Relaxed structures from a DFT study of Sc(CH3CH(CH2)CH3)Br2 adsorbed on Al/Sc-terminated Al3Sc(111)

They can include metastable forms and reference structures, such as a clean host or a free molecule. Learned potentials proposed many of the starting structures, and made any amorphous part.

A slab (Al48Br2C4H9Sc17), relaxed in rev-vdW-DF2 with the first 32 atoms held:
80
Lattice="11.5808 0 0 -5.7904 10.0292 0 0 0 27.5" pbc="T T F"
Sc 0 0 6
Al 2.895 0 6
Sc 5.79 0 6
Al 8.686 0 6
Al -1.448 2.507 6
Al 1.448 2.507 6
Al 4.343 2.507 6
Al 7.238 2.507 6
Sc -2.895 5.015 6
Al 0 5.015 6
Sc 2.895 5.015 6
Al 5.79 5.015 6
Al -4.343 7.522 6
Al -1.448 7.522 6
Al 1.448 7.522 6
Al 4.343 7.522 6
Al 1.448 0.836 8.364
Al 4.343 0.836 8.364
Al 7.238 0.836 8.364
Al 10.133 0.836 8.364
Sc 0 3.343 8.364
Al 2.895 3.343 8.364
Sc 5.79 3.343 8.364
Al 8.686 3.343 8.364
Al -1.448 5.85 8.364
Al 1.448 5.85 8.364
Al 4.343 5.85 8.364
Al 7.238 5.85 8.364
Sc -2.895 8.358 8.364
Al 0 8.358 8.364
Sc 2.895 8.358 8.364
Al 5.79 8.358 8.364
Sc 2.892 1.68 10.71
Sc 8.685 1.671 10.703
Al -2.913 6.687 10.75
Sc 0.005 6.681 10.689
Sc 5.78 6.687 10.712
Al -1.455 9.21 10.749
Al -0.009 1.7 10.781
Al 5.8 1.691 10.816
Al -1.446 4.164 10.788
Al 1.419 4.156 10.758
Al 4.383 4.158 10.767
Al 7.226 4.162 10.814
Al 2.899 6.726 10.764
Al -4.324 9.182 10.783
Al 1.459 9.198 10.795
Al 4.31 9.186 10.787
Al -1.471 7.544 12.934
Al 2.851 0.007 13.148
Sc 2.911 5.01 13.052
Sc 11.574 0.007 13.165
Al -1.437 2.536 13.202
Al 1.434 2.538 13.21
Al 4.367 2.545 13.204
Al 0.061 4.967 13.15
Al 5.778 4.981 13.209
Al 1.509 7.498 13.165
Al 4.317 7.531 13.238
Al 7.205 7.55 13.158
Al 2.878 10.009 13.226
Al 7.236 2.511 13.27
Sc -2.874 5.075 13.292
Sc -0.048 9.989 13.309
H 0.429 0.695 15.296
Sc -2.594 8.171 15.491
Br -2.399 5.557 15.948
Br -0.345 9.481 15.992
H 5.058 9.479 15.964
C -0.118 0.334 16.201
H 10.793 1.156 16.497
H 2.421 1.426 16.479
H 6.803 7.919 16.857
C -4.087 8.788 16.932
C 0.942 0.034 17.263
C 1.882 1.232 17.424
H 1.328 2.144 17.694
H -3.385 8.54 17.77
H 2.636 1.046 18.203
H -5.394 9.934 18.221

A slab (Al48Br2C4H9Sc17), relaxed in rev-vdW-DF2 with the first 32 atoms held:
80
Lattice="11.5808 0 0 -5.7904 10.0292 0 0 0 27.5" pbc="T T F"
Sc 0 0 6
Al 2.895 0 6
Sc 5.79 0 6
Al 8.686 0 6
Al -1.448 2.507 6
Al 1.448 2.507 6
Al 4.343 2.507 6
Al 7.238 2.507 6
Sc -2.895 5.015 6
Al 0 5.015 6
Sc 2.895 5.015 6
Al 5.79 5.015 6
Al -4.343 7.522 6
Al -1.448 7.522 6
Al 1.448 7.522 6
Al 4.343 7.522 6
Al 1.448 0.836 8.364
Al 4.343 0.836 8.364
Al 7.238 0.836 8.364
Al 10.133 0.836 8.364
Sc 0 3.343 8.364
Al 2.895 3.343 8.364
Sc 5.79 3.343 8.364
Al 8.686 3.343 8.364
Al -1.448 5.85 8.364
Al 1.448 5.85 8.364
Al 4.343 5.85 8.364
Al 7.238 5.85 8.364
Sc -2.895 8.358 8.364
Al 0 8.358 8.364
Sc 2.895 8.358 8.364
Al 5.79 8.358 8.364
Sc 2.888 1.674 10.683
Sc 8.679 1.673 10.702
Sc -0.005 6.686 10.685
Sc 5.793 6.693 10.68
Al 0.009 1.674 10.796
Al 5.767 1.673 10.776
Al -1.446 4.191 10.79
Al 1.408 4.158 10.763
Al 4.376 4.16 10.758
Al 7.232 4.202 10.77
Al -2.894 6.716 10.85
Al 2.894 6.732 10.761
Al -4.327 9.192 10.846
Al 1.428 9.182 10.771
Al 4.362 9.186 10.771
Al -1.465 9.189 10.86
Al -1.333 2.579 13.05
Al 7.077 2.612 12.983
Sc 2.891 5.011 13.04
Al 2.901 9.849 12.969
Al 1.47 2.532 13.208
Al 4.311 2.538 13.201
Al 0.028 5.013 13.19
Al 5.733 5.028 13.18
Al -4.326 7.547 13.248
Al 1.459 7.488 13.193
Al 4.334 7.468 13.196
Sc 8.681 4.948 13.342
Al -1.445 7.546 13.277
Al -2.885 10.028 13.278
Sc 11.507 0.034 13.36
Sc 5.908 0.065 13.354
Sc 8.491 1.58 15.183
H -0.081 9.89 15.601
C 6.74 0.255 15.783
Br 10.698 0.314 15.991
Br 8.655 4.168 15.957
H 1.566 9.384 15.989
H 5.681 2.824 16.087
H 4.575 1.679 16.877
C 5.557 2.173 16.966
C 6.657 1.114 17.056
H 7.626 1.68 17.218
H 5.544 2.811 17.861
C 6.519 0.262 18.325
H -0.22 9.733 18.293
H 1.549 9.563 18.404
H 6.521 0.888 19.23

A slab (Al48Br2C4H9Sc17), relaxed in rev-vdW-DF2 with the first 32 atoms held:
80
Lattice="11.5808 0 0 -5.7904 10.0292 0 0 0 27.5" pbc="T T F"
Sc 0 0 6
Al 2.895 0 6
Sc 5.79 0 6
Al 8.686 0 6
Al -1.448 2.507 6
Al 1.448 2.507 6
Al 4.343 2.507 6
Al 7.238 2.507 6
Sc -2.895 5.015 6
Al 0 5.015 6
Sc 2.895 5.015 6
Al 5.79 5.015 6
Al -4.343 7.522 6
Al -1.448 7.522 6
Al 1.448 7.522 6
Al 4.343 7.522 6
Al 1.448 0.836 8.364
Al 4.343 0.836 8.364
Al 7.238 0.836 8.364
Al 10.133 0.836 8.364
Sc 0 3.343 8.364
Al 2.895 3.343 8.364
Sc 5.79 3.343 8.364
Al 8.686 3.343 8.364
Al -1.448 5.85 8.364
Al 1.448 5.85 8.364
Al 4.343 5.85 8.364
Al 7.238 5.85 8.364
Sc -2.895 8.358 8.364
Al 0 8.358 8.364
Sc 2.895 8.358 8.364
Al 5.79 8.358 8.364
Sc 2.873 1.661 10.677
Sc 8.686 1.67 10.694
Al 4.326 4.186 10.736
Al 7.242 4.181 10.748
Sc -0.002 6.688 10.714
Sc 5.79 6.71 10.679
Al -0.01 1.726 10.773
Al 5.788 1.671 10.751
Al -1.431 4.188 10.824
Al 1.424 4.184 10.838
Al -2.879 6.705 10.811
Al 2.88 6.706 10.835
Al -4.315 9.179 10.757
Al -1.456 9.171 10.81
Al 1.448 9.175 10.817
Al 4.295 9.177 10.771
Al 5.776 5.027 12.942
Al 4.308 2.505 12.96
Al 7.226 2.521 13.035
Sc -0.009 0.013 13.054
Al -1.418 2.517 13.207
Al 1.407 2.501 13.213
Al -4.336 7.592 13.169
Al 4.337 7.576 13.2
Al -2.943 9.993 13.168
Al 2.912 9.999 13.19
Sc 5.782 0.069 13.335
Al 0.001 5.005 13.299
Sc 8.616 4.996 13.34
Al -1.454 7.526 13.278
Al 1.461 7.532 13.284
Sc 2.993 4.966 13.387
Sc 5.537 3.481 15.292
H 2.749 5.213 15.627
C 3.77 4.804 15.829
Br 5.655 0.863 15.974
Br 7.74 4.817 15.996
H 4.392 5.698 16.047
H 2.673 2.253 16.109
H 1.564 3.411 16.876
C 2.537 2.904 16.987
C 3.648 3.948 17.101
H 4.605 3.366 17.285
H 2.495 2.264 17.88
H 2.557 5.372 18.318
C 3.497 4.801 18.368
H 4.325 5.519 18.464
H 3.473 4.175 19.273

A slab (Al48Br2C4H9Sc17), relaxed in rev-vdW-DF2 with the first 32 atoms held:
80
Lattice="11.5808 0 0 -5.7904 10.0292 0 0 0 27.5" pbc="T T F"
Sc 0 0 6
Al 2.895 0 6
Sc 5.79 0 6
Al 8.686 0 6
Al -1.448 2.507 6
Al 1.448 2.507 6
Al 4.343 2.507 6
Al 7.238 2.507 6
Sc -2.895 5.015 6
Al 0 5.015 6
Sc 2.895 5.015 6
Al 5.79 5.015 6
Al -4.343 7.522 6
Al -1.448 7.522 6
Al 1.448 7.522 6
Al 4.343 7.522 6
Al 1.448 0.836 8.364
Al 4.343 0.836 8.364
Al 7.238 0.836 8.364
Al 10.133 0.836 8.364
Sc 0 3.343 8.364
Al 2.895 3.343 8.364
Sc 5.79 3.343 8.364
Al 8.686 3.343 8.364
Al -1.448 5.85 8.364
Al 1.448 5.85 8.364
Al 4.343 5.85 8.364
Al 7.238 5.85 8.364
Sc -2.895 8.358 8.364
Al 0 8.358 8.364
Sc 2.895 8.358 8.364
Al 5.79 8.358 8.364
Sc 2.889 1.676 10.68
Sc 8.684 1.675 10.685
Sc -0.004 6.689 10.699
Sc 5.786 6.68 10.681
Al -0.003 1.716 10.762
Al -1.457 4.17 10.791
Al 1.449 4.169 10.796
Al 4.355 4.165 10.847
Al -2.918 6.679 10.768
Al 2.912 6.675 10.771
Al -4.309 9.173 10.758
Al -1.453 9.216 10.782
Al 1.442 9.219 10.779
Al 4.3 9.171 10.762
Al 5.787 1.684 10.872
Al 7.212 4.161 10.853
Sc -0.002 0.006 13.04
Al -1.617 7.599 12.969
Al 1.605 7.601 12.966
Al -0.005 4.871 13.053
Al 2.838 0.009 13.177
Al 8.724 0.007 13.184
Al 1.443 2.472 13.21
Al 10.141 2.487 13.201
Al 4.384 7.555 13.193
Al 7.2 7.567 13.181
Al 4.346 2.509 13.266
Al 7.223 2.503 13.282
Al 5.779 4.99 13.255
Sc -2.838 5.057 13.343
Sc 2.83 5.061 13.354
Sc -0.002 9.885 13.449
Sc -0.012 6.875 15.169
H -0.887 9.822 15.537
H 0.921 9.752 15.57
C -0.009 9.151 15.711
Br -2.217 5.604 15.981
Br 2.215 5.654 15.986
H -0.036 7.504 17.212
C -0.068 8.642 17.157
H -2.253 8.671 17.244
H 2.088 8.772 17.486
C -1.39 9.008 17.839
H 4.335 0.072 17.952
C 1.151 9.077 17.976
H 6.946 0.143 18.077
H -1.463 8.549 18.835
H 1.131 8.633 18.982

A slab (Al48Br2C4H9Sc17), relaxed in rev-vdW-DF2 with the first 32 atoms held:
80
Lattice="11.5808 0 0 -5.7904 10.0292 0 0 0 27.5" pbc="T T F"
Sc 0 0 6
Al 2.895 0 6
Sc 5.79 0 6
Al 8.686 0 6
Al -1.448 2.507 6
Al 1.448 2.507 6
Al 4.343 2.507 6
Al 7.238 2.507 6
Sc -2.895 5.015 6
Al 0 5.015 6
Sc 2.895 5.015 6
Al 5.79 5.015 6
Al -4.343 7.522 6
Al -1.448 7.522 6
Al 1.448 7.522 6
Al 4.343 7.522 6
Al 1.448 0.836 8.364
Al 4.343 0.836 8.364
Al 7.238 0.836 8.364
Al 10.133 0.836 8.364
Sc 0 3.343 8.364
Al 2.895 3.343 8.364
Sc 5.79 3.343 8.364
Al 8.686 3.343 8.364
Al -1.448 5.85 8.364
Al 1.448 5.85 8.364
Al 4.343 5.85 8.364
Al 7.238 5.85 8.364
Sc -2.895 8.358 8.364
Al 0 8.358 8.364
Sc 2.895 8.358 8.364
Al 5.79 8.358 8.364
Sc 2.885 1.674 10.708
Sc 8.684 1.669 10.707
Al 4.323 4.172 10.747
Al 7.243 4.168 10.748
Sc -0.002 6.692 10.699
Sc 5.79 6.7 10.694
Al -0.007 1.725 10.77
Al 5.787 1.7 10.784
Al -1.435 4.184 10.809
Al 1.422 4.182 10.819
Al -2.884 6.705 10.79
Al 2.882 6.708 10.808
Al -4.317 9.192 10.751
Al -1.468 9.178 10.783
Al 1.46 9.177 10.785
Al 4.3 9.18 10.769
Al 5.769 4.978 12.928
Sc -0.008 0.021 13.053
Al 4.353 2.473 13.14
Al -4.337 7.616 13.15
Al -1.42 2.526 13.206
Al 1.4 2.511 13.207
Al 7.242 2.468 13.161
Al -1.464 7.519 13.212
Al 1.463 7.527 13.225
Al 4.341 7.588 13.194
Al -2.922 10.003 13.194
Sc -0.004 10.024 13.181
Al 2.895 9.996 13.216
Al -0.016 5.008 13.258
Sc 2.947 4.991 13.32
Sc 8.618 5.009 13.286
H 4.894 0.128 15.322
Sc 5.811 3.683 15.486
H 0.812 9.668 15.765
Br 7.916 5.25 15.922
Br 3.52 4.906 16.007
C -0.226 9.787 16.132
H -0.596 8.791 16.42
H 7.248 1.931 16.705
C 6.16 2.083 16.899
C 5.514 0.76 17.289
H 4.447 0.946 17.52
H 6.116 2.79 17.767
H 1.431 9.933 18.338
C 6.162 0.136 18.535
H -0.134 9.232 18.831
H 6.124 0.831 19.385
